Relaxed structures from a DFT study of the reaction C (second layer) + Si (top layer) → C (top layer) + Si (second layer) (direct exchange between the top two layers; the two bonded atoms swap places directly, with no adatom or vacancy to help) on H-covered Si(001)-2×1, strained by +3.0% in its plane

They can include metastable forms and reference structures, such as a clean host or a free molecule. Learned potentials proposed many of the starting structures, and made any amorphous part.

A slab (CH48Si111), relaxed in r2SCAN+rVV10 with the first 64 atoms held:
160
Lattice="15.836 0 0 0 15.836 0 0 0 22.5" pbc="T T F"
H 1.98 0.826 6
H 5.939 0.826 6
H 9.898 0.826 6
H 13.857 0.826 6
H 1.98 3.134 6
H 5.939 3.134 6
H 9.898 3.134 6
H 13.857 3.134 6
H 1.98 4.785 6
H 5.939 4.785 6
H 9.898 4.785 6
H 13.857 4.785 6
H 1.98 7.093 6
H 5.939 7.093 6
H 9.898 7.093 6
H 13.857 7.093 6
H 1.98 8.743 6
H 5.939 8.743 6
H 9.898 8.743 6
H 13.857 8.743 6
H 1.98 11.052 6
H 5.939 11.052 6
H 9.898 11.052 6
H 13.857 11.052 6
H 1.98 12.703 6
H 5.939 12.703 6
H 9.898 12.703 6
H 13.857 12.703 6
H 1.98 15.011 6
H 5.939 15.011 6
H 9.898 15.011 6
H 13.857 15.011 6
Si 1.98 1.98 6.943
Si 5.939 1.98 6.943
Si 9.898 1.98 6.943
Si 13.857 1.98 6.943
Si 1.98 5.939 6.943
Si 5.939 5.939 6.943
Si 9.898 5.939 6.943
Si 13.857 5.939 6.943
Si 1.98 9.898 6.943
Si 5.939 9.898 6.943
Si 9.898 9.898 6.943
Si 13.857 9.898 6.943
Si 1.98 13.857 6.943
Si 5.939 13.857 6.943
Si 9.898 13.857 6.943
Si 13.857 13.857 6.943
Si 0 1.98 8.273
Si 3.959 1.98 8.273
Si 7.918 1.98 8.273
Si 11.877 1.98 8.273
Si 0 5.939 8.273
Si 3.959 5.939 8.273
Si 7.918 5.939 8.273
Si 11.877 5.939 8.273
Si 0 9.898 8.273
Si 3.959 9.898 8.273
Si 7.918 9.898 8.273
Si 11.877 9.898 8.273
Si 0 13.857 8.273
Si 3.959 13.857 8.273
Si 7.918 13.857 8.273
Si 11.877 13.857 8.273
Si 3.994 0 9.604
Si 7.884 0 9.604
Si 11.901 0 9.61
Si 15.799 0 9.604
Si 4.001 3.967 9.613
Si 7.876 3.957 9.596
Si 11.911 3.958 9.6
Si 15.799 3.963 9.608
Si 3.985 7.918 9.589
Si 7.883 7.918 9.588
Si 11.932 7.918 9.576
Si 15.808 7.918 9.599
Si 4.001 11.869 9.613
Si 7.876 11.879 9.596
Si 11.911 11.878 9.6
Si 15.799 11.873 9.608
Si 1.978 0 10.836
Si 9.888 3.938 10.815
Si 1.981 3.963 10.839
Si 1.981 7.918 10.835
Si 9.92 7.918 10.775
Si 1.981 11.873 10.839
Si 9.888 11.898 10.814
Si 9.886 0 10.855
Si 5.943 0 11.031
Si 13.85 0 11.03
Si 5.956 3.983 11.049
Si 13.847 3.969 11.038
Si 5.926 7.918 10.996
Si 13.861 7.918 11.014
Si 5.956 11.853 11.049
Si 13.847 11.867 11.038
Si 9.913 5.937 12.034
Si 9.913 9.899 12.035
Si 1.978 1.981 12.114
Si 9.886 1.986 12.129
Si 1.984 5.943 12.118
Si 1.984 9.893 12.118
Si 9.886 13.85 12.129
Si 1.978 13.855 12.114
Si 5.943 1.99 12.407
Si 13.847 1.984 12.411
Si 5.979 5.994 12.424
Si 13.838 5.964 12.414
Si 5.979 9.842 12.424
Si 13.838 9.872 12.415
Si 5.943 13.846 12.407
Si 13.848 13.852 12.411
Si 0.128 1.982 13.598
Si 3.829 1.983 13.595
Si 8.041 2.04 13.618
Si 11.735 1.991 13.61
Si 0.126 5.945 13.598
Si 3.843 5.951 13.598
Si 11.693 5.967 13.579
Si 8.15 6.194 13.563
Si 8.15 9.642 13.563
Si 0.126 9.89 13.598
Si 3.843 9.885 13.597
Si 11.692 9.87 13.579
Si 8.041 13.795 13.618
Si 11.735 13.845 13.61
Si 0.128 13.854 13.599
Si 3.829 13.853 13.595
C 8.722 7.918 14.38
Si 10.704 7.918 14.607
Si 8.679 4.111 14.75
Si 0.77 0 14.771
Si 3.193 0 14.769
Si 8.671 0 14.777
Si 11.093 0 14.775
Si 0.772 3.964 14.769
Si 3.196 3.966 14.766
Si 11.092 3.992 14.761
Si 0.767 7.918 14.781
Si 3.186 7.918 14.78
Si 8.678 11.725 14.751
Si 11.091 11.845 14.761
Si 0.772 11.871 14.769
Si 3.196 11.869 14.766
H 8.354 7.918 15.416
H 10.923 7.918 16.083
H 0.281 0 16.183
H 3.684 0 16.18
H 8.195 -0.001 16.193
H 11.58 0 16.187
H 0.285 3.964 16.181
H 3.683 3.962 16.179
H 11.592 4.017 16.168
H 8.194 4.091 16.165
H 0.27 7.918 16.189
H 3.68 7.919 16.19
H 8.194 11.745 16.166
H 11.59 11.821 16.169
H 0.285 11.871 16.181
H 3.683 11.874 16.178

A slab (CH48Si111), relaxed in r2SCAN+rVV10 with the first 64 atoms held:
160
Lattice="15.836 0 0 0 15.836 0 0 0 22.5" pbc="T T F"
H 1.98 0.826 6
H 5.939 0.826 6
H 9.898 0.826 6
H 13.857 0.826 6
H 1.98 3.134 6
H 5.939 3.134 6
H 9.898 3.134 6
H 13.857 3.134 6
H 1.98 4.785 6
H 5.939 4.785 6
H 9.898 4.785 6
H 13.857 4.785 6
H 1.98 7.093 6
H 5.939 7.093 6
H 9.898 7.093 6
H 13.857 7.093 6
H 1.98 8.743 6
H 5.939 8.743 6
H 9.898 8.743 6
H 13.857 8.743 6
H 1.98 11.052 6
H 5.939 11.052 6
H 9.898 11.052 6
H 13.857 11.052 6
H 1.98 12.703 6
H 5.939 12.703 6
H 9.898 12.703 6
H 13.857 12.703 6
H 1.98 15.011 6
H 5.939 15.011 6
H 9.898 15.011 6
H 13.857 15.011 6
Si 1.98 1.98 6.943
Si 5.939 1.98 6.943
Si 9.898 1.98 6.943
Si 13.857 1.98 6.943
Si 1.98 5.939 6.943
Si 5.939 5.939 6.943
Si 9.898 5.939 6.943
Si 13.857 5.939 6.943
Si 1.98 9.898 6.943
Si 5.939 9.898 6.943
Si 9.898 9.898 6.943
Si 13.857 9.898 6.943
Si 1.98 13.857 6.943
Si 5.939 13.857 6.943
Si 9.898 13.857 6.943
Si 13.857 13.857 6.943
Si 0 1.98 8.273
Si 3.959 1.98 8.273
Si 7.918 1.98 8.273
Si 11.877 1.98 8.273
Si 0 5.939 8.273
Si 3.959 5.939 8.273
Si 7.918 5.939 8.273
Si 11.877 5.939 8.273
Si 0 9.898 8.273
Si 3.959 9.898 8.273
Si 7.918 9.898 8.273
Si 11.877 9.898 8.273
Si 0 13.857 8.273
Si 3.959 13.857 8.273
Si 7.918 13.857 8.273
Si 11.877 13.857 8.273
Si 4.001 0.008 9.613
Si 11.911 -0.001 9.6
Si 15.799 0.004 9.608
Si 3.985 3.959 9.589
Si 7.883 3.959 9.588
Si 11.932 3.959 9.576
Si 15.808 3.959 9.599
Si 4.001 7.91 9.613
Si 7.877 7.92 9.596
Si 11.911 7.919 9.6
Si 15.799 7.914 9.608
Si 3.994 11.877 9.604
Si 7.884 11.877 9.604
Si 11.901 11.877 9.61
Si 15.799 11.877 9.604
Si 7.876 15.834 9.596
Si 1.981 0.004 10.839
Si 1.981 3.959 10.835
Si 9.92 3.959 10.776
Si 1.981 7.914 10.839
Si 9.888 7.939 10.815
Si 1.978 11.877 10.836
Si 9.888 15.815 10.815
Si 9.887 11.877 10.855
Si 5.956 0.024 11.049
Si 13.847 0.01 11.038
Si 5.926 3.959 10.996
Si 13.861 3.959 11.014
Si 5.956 7.894 11.049
Si 13.847 7.908 11.038
Si 5.943 11.877 11.031
Si 13.85 11.877 11.03
Si 9.913 1.978 12.035
Si 9.914 5.94 12.035
Si 1.984 1.984 12.118
Si 1.984 5.934 12.118
Si 1.978 9.896 12.114
Si 9.886 9.891 12.129
Si 1.978 13.858 12.114
Si 9.886 13.863 12.129
Si 5.979 2.036 12.424
Si 13.838 2.005 12.415
Si 5.98 5.883 12.424
Si 13.838 5.913 12.415
Si 5.943 9.887 12.407
Si 13.848 9.893 12.411
Si 5.943 13.868 12.407
Si 13.848 13.861 12.411
Si 0.127 1.987 13.599
Si 3.843 1.992 13.598
Si 11.692 2.008 13.579
Si 8.15 2.236 13.563
Si 8.151 5.682 13.563
Si 0.127 5.931 13.599
Si 3.844 5.926 13.598
Si 11.693 5.91 13.579
Si 8.04 9.836 13.618
Si 0.129 9.895 13.599
Si 3.83 9.894 13.595
Si 11.735 9.886 13.61
Si 0.128 13.859 13.599
Si 3.83 13.86 13.595
Si 8.041 13.918 13.618
Si 11.735 13.868 13.61
C 8.723 3.96 14.382
Si 10.704 3.959 14.607
Si 0.772 0.006 14.769
Si 3.196 0.008 14.766
Si 11.091 0.033 14.761
Si 8.678 0.153 14.751
Si 0.768 3.959 14.781
Si 3.187 3.959 14.781
Si 8.678 7.766 14.751
Si 0.772 7.912 14.769
Si 3.196 7.91 14.766
Si 11.092 7.885 14.761
Si 0.77 11.877 14.771
Si 3.193 11.877 14.769
Si 8.671 11.877 14.777
Si 11.093 11.877 14.774
H 8.355 3.959 15.418
H 10.922 3.96 16.084
H 0.286 0.005 16.182
H 3.684 0.004 16.179
H 8.194 0.132 16.166
H 11.59 0.057 16.169
H 0.271 3.959 16.19
H 3.681 3.959 16.191
H 8.193 7.785 16.165
H 0.287 7.913 16.182
H 3.684 7.916 16.179
H 11.592 7.861 16.169
H 0.281 11.877 16.183
H 3.684 11.877 16.18
H 8.196 11.877 16.193
H 11.58 11.877 16.187

A slab (CH48Si111), relaxed in r2SCAN+rVV10 with the first 64 atoms held:
160
Lattice="15.836 0 0 0 15.836 0 0 0 22.5" pbc="T T F"
H 1.98 0.826 6
H 5.939 0.826 6
H 9.898 0.826 6
H 13.857 0.826 6
H 1.98 3.134 6
H 5.939 3.134 6
H 9.898 3.134 6
H 13.857 3.134 6
H 1.98 4.785 6
H 5.939 4.785 6
H 9.898 4.785 6
H 13.857 4.785 6
H 1.98 7.093 6
H 5.939 7.093 6
H 9.898 7.093 6
H 13.857 7.093 6
H 1.98 8.743 6
H 5.939 8.743 6
H 9.898 8.743 6
H 13.857 8.743 6
H 1.98 11.052 6
H 5.939 11.052 6
H 9.898 11.052 6
H 13.857 11.052 6
H 1.98 12.703 6
H 5.939 12.703 6
H 9.898 12.703 6
H 13.857 12.703 6
H 1.98 15.011 6
H 5.939 15.011 6
H 9.898 15.011 6
H 13.857 15.011 6
Si 1.98 1.98 6.943
Si 5.939 1.98 6.943
Si 9.898 1.98 6.943
Si 13.857 1.98 6.943
Si 1.98 5.939 6.943
Si 5.939 5.939 6.943
Si 9.898 5.939 6.943
Si 13.857 5.939 6.943
Si 1.98 9.898 6.943
Si 5.939 9.898 6.943
Si 9.898 9.898 6.943
Si 13.857 9.898 6.943
Si 1.98 13.857 6.943
Si 5.939 13.857 6.943
Si 9.898 13.857 6.943
Si 13.857 13.857 6.943
Si 0 1.98 8.273
Si 3.959 1.98 8.273
Si 7.918 1.98 8.273
Si 11.877 1.98 8.273
Si 0 5.939 8.273
Si 3.959 5.939 8.273
Si 7.918 5.939 8.273
Si 11.877 5.939 8.273
Si 0 9.898 8.273
Si 3.959 9.898 8.273
Si 7.918 9.898 8.273
Si 11.877 9.898 8.273
Si 0 13.857 8.273
Si 3.959 13.857 8.273
Si 7.918 13.857 8.273
Si 11.877 13.857 8.273
Si 11.903 0 9.607
Si 15.791 0.002 9.607
Si 7.889 3.95 9.578
Si 4.016 3.973 9.611
Si 11.908 3.971 9.608
Si 15.818 3.962 9.604
Si 4.016 7.904 9.611
Si 7.889 7.928 9.578
Si 11.908 7.906 9.608
Si 15.818 7.915 9.604
Si 3.981 11.879 9.595
Si 7.878 11.88 9.595
Si 11.903 11.877 9.607
Si 15.791 11.875 9.607
Si 3.981 15.834 9.595
Si 7.878 15.833 9.595
Si 1.971 0.001 10.834
Si 2.003 3.967 10.84
Si 9.876 3.971 10.827
Si 2.003 7.91 10.84
Si 9.876 7.906 10.827
Si 1.971 11.876 10.835
Si 9.883 11.883 10.835
Si 9.883 15.831 10.835
Si 13.842 0.008 11.042
Si 5.988 3.978 11.031
Si 13.865 3.96 11.017
Si 5.988 7.898 11.031
Si 13.865 7.917 11.017
Si 5.928 11.884 11.004
Si 13.842 11.869 11.042
Si 5.928 15.829 11.004
Si 1.977 1.982 12.11
Si 9.869 1.986 12.088
Si 2.085 5.938 12.131
Si 9.728 5.939 12.131
Si 1.977 9.895 12.11
Si 9.869 9.891 12.088
Si 1.967 13.857 12.112
Si 9.876 13.857 12.124
Si 5.922 1.975 12.358
Si 13.836 2.002 12.423
Si 6.291 5.939 12.446
Si 13.877 5.939 12.38
Si 5.922 9.902 12.358
Si 13.836 9.875 12.423
Si 5.925 13.857 12.389
Si 13.836 13.856 12.419
C 8.151 5.938 13.322
Si 8.001 2.093 13.54
Si 11.714 5.938 13.514
Si 8.002 9.784 13.54
Si 0.133 1.993 13.604
Si 3.836 1.98 13.579
Si 11.689 2.017 13.599
Si 0.185 5.938 13.585
Si 4.012 5.938 13.607
Si 0.134 9.883 13.604
Si 3.836 9.897 13.579
Si 11.689 9.86 13.599
Si 0.122 13.856 13.602
Si 3.821 13.856 13.587
Si 8.021 13.857 13.603
Si 11.715 13.857 13.616
Si 8.543 4.32 14.413
Si 8.543 7.557 14.412
Si 10.957 4.039 14.686
Si 10.956 7.838 14.686
Si 0.772 0.005 14.769
Si 3.195 0.003 14.761
Si 11.062 0.027 14.767
Si 8.642 0.075 14.756
Si 0.823 3.97 14.768
Si 3.252 3.971 14.759
Si 0.823 7.907 14.768
Si 3.252 7.906 14.759
Si 8.642 11.802 14.756
Si 0.772 11.871 14.769
Si 3.195 11.873 14.76
Si 11.062 11.85 14.767
H 7.93 4.517 15.76
H 7.93 7.359 15.759
H 11.283 4.053 16.144
H 11.283 7.825 16.144
H 0.288 0.006 16.182
H 3.691 0.004 16.17
H 11.54 0.037 16.183
H 8.155 0.065 16.168
H 3.729 3.925 16.175
H 0.346 3.979 16.184
H 0.345 7.897 16.184
H 3.729 7.952 16.175
H 8.154 11.812 16.168
H 11.54 11.841 16.183
H 0.288 11.87 16.182
H 3.691 11.874 16.17
